Relaxed point defects in YPtAl2 (Cmcm)

Each is one defect in a periodic cell, named by the atoms that it adds and removes. Nearby atoms may have rearranged, and its site needn't be the most stable one. Unless it was free, the lattice is the bulk crystal's, which may come from another functional.

One Y vacancy (Al24Pt12Y11), relaxed in r2SCAN:
47
Lattice="0 10.3594 0 6.3429 -5.1797 -6.9493 -6.3429 5.1797 -6.9493" pbc="T T T"
Al 0 3.418 -13.495
Pt 0 8.197 -12.161
Al 2.114 -1.537 -10.803
Al 0 3.418 -10.828
Al -2.114 8.823 -10.803
Al 2.038 1.495 -10.108
Al -2.038 11.855 -10.108
Al 0 6.791 -10.024
Y 4.229 -0.718 -8.673
Pt 4.222 2.188 -8.694
Y -2.114 4.462 -8.701
Y 2.114 4.462 -8.701
Pt -2.121 7.367 -8.679
Pt 2.121 7.367 -8.679
Y -4.229 9.641 -8.673
Y 0 9.671 -8.692
Pt -4.222 12.547 -8.694
Pt 0 2.193 -8.624
Al 2.137 1.538 -7.335
Al -4.305 6.675 -7.266
Al 0 6.724 -7.315
Al 4.305 6.675 -7.266
Al -2.137 11.898 -7.335
Al 2.105 -1.554 -6.58
Al -4.229 3.643 -6.571
Al 4.229 3.643 -6.571
Al 0 3.675 -6.557
Al -2.105 8.805 -6.58
Pt 4.203 -2.187 -5.212
Y 0 0.734 -5.212
Y 4.27 0.699 -5.212
Pt -2.125 2.97 -5.212
Pt 2.125 2.97 -5.212
Y -2.117 5.887 -5.212
Y 2.117 5.887 -5.212
Pt -4.203 8.173 -5.212
Pt 0 8.181 -5.212
Y -4.27 11.058 -5.212
Al 0 3.675 -3.867
Al 2.105 -1.554 -3.844
Al -2.105 8.805 -3.844
Al 2.137 1.538 -3.089
Al 0 6.724 -3.109
Al -2.137 11.898 -3.089
Pt 0 2.193 -1.8
Y 0 9.671 -1.732
Al 0 6.791 -0.4

One Pt vacancy (Al24Pt11Y12), relaxed in r2SCAN:
47
Lattice="0 10.3594 0 6.3429 -5.1797 -6.9493 -6.3429 5.1797 -6.9493" pbc="T T T"
Al 0 3.466 -13.493
Y 0 0.453 -12.161
Al 2.162 -1.478 -10.77
Al 0 3.466 -10.83
Al -2.162 8.881 -10.77
Al 0 6.897 -10.096
Al 2.108 1.521 -10.05
Al -2.108 11.88 -10.05
Pt 0 2.196 -8.654
Pt 4.229 2.209 -8.662
Y -2.053 4.482 -8.738
Y 2.053 4.482 -8.738
Pt -2.114 7.389 -8.711
Pt 2.114 7.389 -8.711
Pt -4.229 12.569 -8.662
Y 4.29 -0.697 -8.635
Y -4.29 9.662 -8.635
Y 0 9.676 -8.613
Al 2.128 1.549 -7.318
Al -4.235 6.7 -7.324
Al 0 6.739 -7.338
Al 4.235 6.7 -7.324
Al -2.128 11.909 -7.318
Al 2.133 -1.559 -6.573
Al 0 3.638 -6.563
Al -4.181 3.702 -6.604
Al 4.181 3.702 -6.604
Al -2.133 8.8 -6.573
Pt 4.23 -2.217 -5.212
Y 0 0.712 -5.212
Y 4.27 0.71 -5.212
Pt -2.12 2.974 -5.212
Pt 2.12 2.974 -5.212
Y -2.102 5.885 -5.212
Y 2.102 5.885 -5.212
Pt -4.23 8.142 -5.212
Pt 0 8.169 -5.212
Y -4.27 11.07 -5.212
Al 2.133 -1.559 -3.851
Al 0 3.638 -3.861
Al -2.133 8.8 -3.851
Al 2.128 1.549 -3.106
Al 0 6.739 -3.086
Al -2.128 11.909 -3.106
Pt 0 2.196 -1.77
Y 0 9.676 -1.811
Al 0 6.897 -0.328

One Al vacancy (Al23Pt12Y12), relaxed in r2SCAN:
47
Lattice="0 10.3594 0 6.3429 -5.1797 -6.9493 -6.3429 5.1797 -6.9493" pbc="T T T"
Y 0 0.796 -12.229
Pt 0 8.24 -12.151
Al 0 3.598 -10.861
Al 2.134 -1.514 -10.781
Al -2.134 8.845 -10.781
Al 2.089 1.536 -10.026
Al 0 6.787 -10.047
Al -2.089 11.896 -10.026
Pt 0 2.227 -8.658
Pt 4.213 2.196 -8.701
Y -2.094 4.483 -8.695
Y 2.094 4.483 -8.695
Pt -2.102 7.404 -8.685
Pt 2.102 7.404 -8.685
Y 0 9.68 -8.69
Pt -4.213 12.555 -8.701
Y 4.343 -0.738 -8.591
Y -4.343 9.621 -8.591
Al 2.126 1.546 -7.313
Al -4.197 6.704 -7.324
Al 4.197 6.704 -7.324
Al 0 6.76 -7.318
Al -2.126 11.905 -7.313
Al 2.111 -1.51 -6.58
Al -4.21 3.65 -6.576
Al 0 3.65 -6.553
Al 4.21 3.65 -6.576
Al -2.111 8.849 -6.58
Pt 4.19 -2.222 -5.192
Y 0 0.716 -5.228
Y 4.261 0.7 -5.2
Pt -2.116 2.985 -5.202
Pt 2.116 2.985 -5.202
Y -2.105 5.896 -5.189
Y 2.105 5.896 -5.189
Pt -4.19 8.137 -5.192
Pt 0 8.175 -5.193
Y -4.261 11.059 -5.2
Al 2.118 -1.528 -3.846
Al 0 3.618 -3.826
Al -2.118 8.832 -3.846
Al 2.141 1.58 -3.092
Al 0 6.732 -3.078
Al -2.141 11.94 -3.092
Pt 0 2.14 -1.695
Y 0 9.686 -1.737
Al 0 6.874 -0.373
